Relaxed structures: F-43m AlSb(100) on Fm-3m AgBr(100)

4 cells of AlSb(100) on 5 of AgBr(100), with [01-1] along [01-3]; the film is strained by +4.1% and +4.1% in the plane and −4.3% along its normal. The learned potential PET-MAD placed the film on the substrate, for up to three pairs of terminations. DFT then relaxed up to 6 Å on each side of the interface, with the rest of the substrate held and the rest of the film rigid, and the same atoms of each slab alone.

The interface (40 Ag, 32 Al, 40 Br and 32 Sb atoms), relaxed in r2SCAN+rVV10:
144
Lattice="4.0586 8.1172 0 -8.1172 4.0586 0 0 0 57.6" pbc="T T F"
Br -0.004 0.018 6.641
Br -4.062 4.076 6.641
Br -0.004 4.076 6.641
Br -4.062 8.135 6.641
Br -0.004 8.135 6.641
Ag -2.031 2.046 6.939
Ag -6.089 6.104 6.939
Ag -2.031 6.104 6.939
Ag 2.028 6.104 6.939
Ag -2.031 10.163 6.939
Ag -8.111 4.068 9.499
Ag -4.052 4.068 9.499
Ag 0.006 4.068 9.499
Ag -4.052 8.127 9.499
Ag 0.006 8.127 9.499
Br -2.023 2.041 9.714
Br -6.082 6.1 9.714
Br -2.023 6.1 9.714
Br 2.035 6.1 9.714
Br -2.023 10.158 9.714
Br 0 0 12.531
Ag -2.029 2.029 12.531
Br -4.059 4.059 12.531
Br 0 4.059 12.531
Ag -6.088 6.088 12.531
Ag -2.029 6.088 12.531
Ag 2.029 6.088 12.531
Br -4.059 8.117 12.531
Br 0 8.117 12.531
Ag -2.029 10.146 12.531
Ag 0 0 15.401
Br -2.029 2.029 15.401
Ag -4.059 4.059 15.401
Ag 0 4.059 15.401
Br -6.088 6.088 15.401
Br -2.029 6.088 15.401
Br 2.029 6.088 15.401
Ag -4.059 8.117 15.401
Ag 0 8.117 15.401
Br -2.029 10.146 15.401
Br 0 0 18.271
Ag -2.029 2.029 18.271
Br -4.059 4.059 18.271
Br 0 4.059 18.271
Ag -6.088 6.088 18.271
Ag -2.029 6.088 18.271
Ag 2.029 6.088 18.271
Br -4.059 8.117 18.271
Br 0 8.117 18.271
Ag -2.029 10.146 18.271
Ag 0 0 21.141
Br -2.029 2.029 21.141
Ag -4.059 4.059 21.141
Ag 0 4.059 21.141
Br -6.088 6.088 21.141
Br -2.029 6.088 21.141
Br 2.029 6.088 21.141
Ag -4.059 8.117 21.141
Ag 0 8.117 21.141
Br -2.029 10.146 21.141
Ag -5.377 5.431 23.748
Ag -1.222 10.639 23.745
Br 0.154 4.272 23.924
Br -3.82 7.905 23.854
Br -3.992 12.117 23.852
Ag -1.652 2.045 24.04
Br 0.206 8.226 24.02
Ag 2.235 6.072 24.07
Ag -1.741 6.175 24.106
Br -3.328 3.918 25.194
Br -6.178 6.317 26.225
Br -2.346 10.345 26.337
Ag -4.561 8.638 26.366
Br -1.252 0.935 27.247
Br 1.298 5.759 27.306
Br -2.592 6.894 27.659
Ag -5.699 4.303 27.945
Ag -3.106 2.934 27.954
Ag 0.447 3.144 28.541
Ag -1.45 9.605 28.738
Al 2.295 7.323 28.815
Al -3.546 5.367 29.155
Sb -3.751 10.324 30.084
Sb -1.553 4.011 30.182
Sb -5.819 6.139 30.229
Sb 0.339 8.336 30.222
Al -0.722 6.28 31.606
Al -4.734 8.32 31.588
Al -6.819 4.111 31.7
Al -2.702 2.142 31.757
Sb 1.293 5.17 33.094
Sb -2.762 7.228 33.116
Sb -0.68 1.117 33.2
Sb -4.77 3.143 33.174
Al 0.303 3.152 34.628
Al -3.756 5.181 34.628
Al 2.332 7.21 34.628
Al -1.726 9.239 34.628
Sb -1.726 4.166 36.103
Sb -5.785 6.196 36.103
Sb 0.303 8.225 36.103
Sb -3.756 10.254 36.103
Al -2.741 2.137 37.578
Al -6.799 4.166 37.578
Al -0.711 6.196 37.578
Al -4.77 8.225 37.578
Sb -0.712 1.122 39.053
Sb -4.77 3.151 39.053
Sb 1.318 5.181 39.053
Sb -2.741 7.21 39.053
Al 0.303 3.152 40.529
Al -3.756 5.181 40.529
Al 2.332 7.21 40.529
Al -1.726 9.239 40.529
Sb -1.726 4.166 42.004
Sb -5.785 6.196 42.004
Sb 0.303 8.225 42.004
Sb -3.756 10.254 42.004
Al -2.741 2.137 43.479
Al -6.799 4.166 43.479
Al -0.711 6.196 43.479
Al -4.77 8.225 43.479
Sb -0.712 1.122 44.954
Sb -4.77 3.151 44.954
Sb 1.318 5.181 44.954
Sb -2.741 7.21 44.954
Al 0.303 3.152 46.429
Al -3.756 5.181 46.429
Al 2.332 7.21 46.429
Al -1.726 9.239 46.429
Sb -1.696 4.157 47.903
Sb -5.81 6.214 47.901
Sb 0.278 8.243 47.901
Sb -3.725 10.245 47.903
Al -2.74 2.139 49.423
Al -6.799 4.173 49.421
Al -0.711 6.202 49.421
Al -4.769 8.227 49.423
Al 0.3 3.159 50.347
Al -1.729 9.247 50.347
Sb -0.81 0.927 50.944
Sb -4.67 3.355 50.944
Sb 1.418 5.384 50.944
Sb -2.84 7.015 50.944

The strained slab of F-43m AlSb(100) alone (32 Al and 32 Sb atoms), relaxed in r2SCAN+rVV10:
64
Lattice="4.0586 8.1172 0 -8.1172 4.0586 0 0 0 34.56" pbc="T T F"
Sb -1.442 4.101 6.782
Sb -5.951 6.356 6.785
Sb 0.136 8.385 6.787
Sb -3.471 10.189 6.784
Al -3.697 5.226 7.046
Al 2.391 7.255 7.043
Al -2.682 2.186 8.371
Al -6.742 4.214 8.371
Al -0.655 6.242 8.371
Al -4.713 8.273 8.371
Sb -0.656 1.166 9.898
Sb -4.71 3.205 9.898
Sb 1.377 5.234 9.899
Sb -2.686 7.253 9.898
Al 0.361 3.199 11.378
Al -3.697 5.229 11.378
Al 2.39 7.258 11.378
Al -1.668 9.287 11.378
Sb -1.668 4.214 12.854
Sb -5.727 6.243 12.854
Sb 0.361 8.273 12.854
Sb -3.697 10.302 12.854
Al -2.683 2.185 14.329
Al -6.741 4.214 14.329
Al -0.654 6.243 14.329
Al -4.712 8.273 14.329
Sb -0.653 1.17 15.804
Sb -4.712 3.199 15.804
Sb 1.376 5.229 15.804
Sb -2.683 7.258 15.804
Al 0.361 3.199 17.279
Al -3.697 5.229 17.279
Al 2.39 7.258 17.279
Al -1.668 9.287 17.279
Sb -1.668 4.214 18.754
Sb -5.727 6.243 18.754
Sb 0.361 8.273 18.754
Sb -3.697 10.302 18.754
Al -2.683 2.185 20.23
Al -6.741 4.214 20.23
Al -0.654 6.243 20.23
Al -4.712 8.273 20.23
Sb -0.653 1.17 21.705
Sb -4.712 3.199 21.705
Sb 1.376 5.229 21.705
Sb -2.683 7.258 21.705
Al 0.361 3.199 23.18
Al -3.697 5.229 23.18
Al 2.39 7.258 23.18
Al -1.668 9.287 23.18
Sb -1.638 4.205 24.654
Sb -5.752 6.262 24.651
Sb 0.336 8.291 24.651
Sb -3.667 10.293 24.654
Al -2.682 2.187 26.173
Al -6.741 4.22 26.172
Al -0.653 6.25 26.172
Al -4.711 8.275 26.173
Al 0.358 3.207 27.098
Al -1.671 9.295 27.098
Sb -0.752 0.975 27.695
Sb -4.612 3.403 27.695
Sb 1.476 5.432 27.695
Sb -2.782 7.063 27.695

The interface (40 Ag, 32 Al, 40 Br and 32 Sb atoms), relaxed in r2SCAN+rVV10:
144
Lattice="4.0586 8.1172 0 -8.1172 4.0586 0 0 0 60.48" pbc="T T F"
Br -0.004 0.018 6.93
Br -4.062 4.076 6.93
Br -0.004 4.076 6.93
Br -4.062 8.135 6.93
Br -0.004 8.135 6.93
Ag -2.031 2.046 7.228
Ag -6.089 6.104 7.228
Ag -2.031 6.104 7.228
Ag 2.028 6.104 7.228
Ag -2.031 10.163 7.228
Ag -8.111 4.068 9.788
Ag -4.052 4.068 9.788
Ag 0.006 4.068 9.788
Ag -4.052 8.127 9.788
Ag 0.006 8.127 9.788
Br -2.023 2.041 10.003
Br -6.082 6.1 10.003
Br -2.023 6.1 10.003
Br 2.035 6.1 10.003
Br -2.023 10.158 10.003
Br 0 0 12.82
Ag -2.029 2.029 12.82
Br -4.059 4.059 12.82
Br 0 4.059 12.82
Ag -6.088 6.088 12.82
Ag -2.029 6.088 12.82
Ag 2.029 6.088 12.82
Br -4.059 8.117 12.82
Br 0 8.117 12.82
Ag -2.029 10.146 12.82
Ag 0 0 15.69
Br -2.029 2.029 15.69
Ag -4.059 4.059 15.69
Ag 0 4.059 15.69
Br -6.088 6.088 15.69
Br -2.029 6.088 15.69
Br 2.029 6.088 15.69
Ag -4.059 8.117 15.69
Ag 0 8.117 15.69
Br -2.029 10.146 15.69
Br 0 0 18.56
Ag -2.029 2.029 18.56
Br -4.059 4.059 18.56
Br 0 4.059 18.56
Ag -6.088 6.088 18.56
Ag -2.029 6.088 18.56
Ag 2.029 6.088 18.56
Br -4.059 8.117 18.56
Br 0 8.117 18.56
Ag -2.029 10.146 18.56
Ag 0 0 21.43
Br -2.029 2.029 21.43
Ag -4.059 4.059 21.43
Ag 0 4.059 21.43
Br -6.088 6.088 21.43
Br -2.029 6.088 21.43
Br 2.029 6.088 21.43
Ag -4.059 8.117 21.43
Ag 0 8.117 21.43
Br -2.029 10.146 21.43
Ag -1.956 1.938 24.243
Br -7.983 4.141 24.224
Br -4.06 8.131 24.232
Br -4.031 3.909 24.343
Br -0.145 4.166 24.341
Ag -6.064 6.125 24.283
Ag 2.056 6.166 24.272
Br 0.05 8.117 24.256
Ag -2.036 10.113 24.351
Ag -2.059 6.182 24.492
Ag -4.64 3.793 26.986
Ag 0.152 4.809 27.022
Br -6.403 6.518 27.023
Br 2.584 6.64 26.993
Ag -4.245 8.183 27.07
Br -2.627 5.653 27.314
Br -1.707 9.263 27.259
Ag -0.189 0.392 28.373
Ag -0.474 7.304 28.438
Sb -5.939 3.862 29.434
Sb 0.7 5.258 29.744
Br -2.189 1.946 29.752
Al 0.767 7.682 30.857
Al -1.196 3.896 30.968
Al -2.867 10.498 31.265
Al -5.544 5.482 31.356
Sb 2.9 6.966 32.449
Sb -3.179 4.912 32.5
Sb -1.108 8.861 32.46
Sb 0.766 2.887 32.603
Al -0.122 0.788 34.026
Al -4.167 2.822 33.962
Al 1.931 4.91 33.974
Al -2.138 6.895 34.006
Sb -2.14 1.826 35.477
Sb -6.199 3.855 35.477
Sb -0.111 5.885 35.477
Sb -4.17 7.914 35.477
Al -1.126 3.855 36.952
Al -5.184 5.885 36.952
Al 0.904 7.914 36.952
Al -3.155 9.943 36.952
Sb 0.903 2.841 38.428
Sb -3.155 4.87 38.428
Sb 2.933 6.899 38.428
Sb -1.126 8.929 38.428
Al -0.111 0.811 39.903
Al -4.17 2.841 39.903
Al 1.918 4.87 39.903
Al -2.141 6.899 39.903
Sb -2.14 1.826 41.378
Sb -6.199 3.855 41.378
Sb -0.111 5.885 41.378
Sb -4.17 7.914 41.378
Al -1.126 3.855 42.853
Al -5.184 5.885 42.853
Al 0.904 7.914 42.853
Al -3.155 9.943 42.853
Sb 0.903 2.841 44.328
Sb -3.155 4.87 44.328
Sb 2.933 6.899 44.328
Sb -1.126 8.929 44.328
Al -0.111 0.811 45.804
Al -4.17 2.841 45.804
Al 1.918 4.87 45.804
Al -2.141 6.899 45.804
Sb -2.14 1.826 47.279
Sb -6.199 3.855 47.279
Sb -0.111 5.885 47.279
Sb -4.17 7.914 47.279
Al -1.121 3.873 48.739
Al -5.196 5.866 48.747
Al 0.892 7.895 48.747
Al -3.15 9.961 48.739
Sb 0.902 2.859 50.226
Sb -3.144 4.884 50.227
Sb 2.944 6.913 50.227
Sb -1.127 8.947 50.226
Al -0.708 1.128 51.525
Al -3.559 2.555 51.526
Al -2.737 7.216 51.525
Al -5.589 8.643 51.526
Sb -2.182 1.746 53.505
Sb -4.211 7.834 53.505

The strained slab of F-43m AlSb(100) alone (32 Al and 32 Sb atoms), relaxed in r2SCAN+rVV10:
64
Lattice="4.0586 8.1172 0 -8.1172 4.0586 0 0 0 38.4" pbc="T T F"
Sb -6.254 3.926 7.042
Sb -0.46 6.101 7.083
Al -0.824 4.5 9
Al -5.472 5.309 8.999
Al 0.602 7.354 8.999
Al -2.832 10.587 8.999
Sb 0.918 2.895 10.313
Sb -3.156 4.895 10.329
Sb 2.932 6.92 10.313
Sb -1.114 8.981 10.329
Al -0.144 0.869 11.809
Al -4.172 2.883 11.835
Al 1.921 4.91 11.833
Al -2.168 6.954 11.814
Sb -2.155 1.873 13.304
Sb -6.214 3.902 13.304
Sb -0.126 5.931 13.304
Sb -4.184 7.961 13.304
Al -1.14 3.902 14.779
Al -5.199 5.931 14.779
Al 0.889 7.961 14.779
Al -3.17 9.99 14.779
Sb 0.889 2.887 16.255
Sb -3.17 4.917 16.255
Sb 2.918 6.946 16.255
Sb -1.14 8.975 16.255
Al -0.126 0.858 17.73
Al -4.184 2.887 17.73
Al 1.904 4.917 17.73
Al -2.155 6.946 17.73
Sb -2.155 1.873 19.205
Sb -6.214 3.902 19.205
Sb -0.126 5.931 19.205
Sb -4.184 7.961 19.205
Al -1.14 3.902 20.68
Al -5.199 5.931 20.68
Al 0.889 7.961 20.68
Al -3.17 9.99 20.68
Sb 0.889 2.887 22.155
Sb -3.17 4.917 22.155
Sb 2.918 6.946 22.155
Sb -1.14 8.975 22.155
Al -0.126 0.858 23.631
Al -4.184 2.887 23.631
Al 1.904 4.917 23.631
Al -2.155 6.946 23.631
Sb -2.155 1.873 25.106
Sb -6.214 3.902 25.106
Sb -0.126 5.931 25.106
Sb -4.184 7.961 25.106
Al -1.136 3.92 26.566
Al -5.211 5.913 26.574
Al 0.877 7.942 26.574
Al -3.165 10.008 26.566
Sb 0.887 2.905 28.053
Sb -3.158 4.931 28.055
Sb 2.93 6.96 28.055
Sb -1.142 8.993 28.053
Al -0.722 1.175 29.352
Al -3.574 2.602 29.353
Al -2.751 7.263 29.352
Al -5.603 8.69 29.353
Sb -2.196 1.793 31.332
Sb -4.226 7.881 31.332
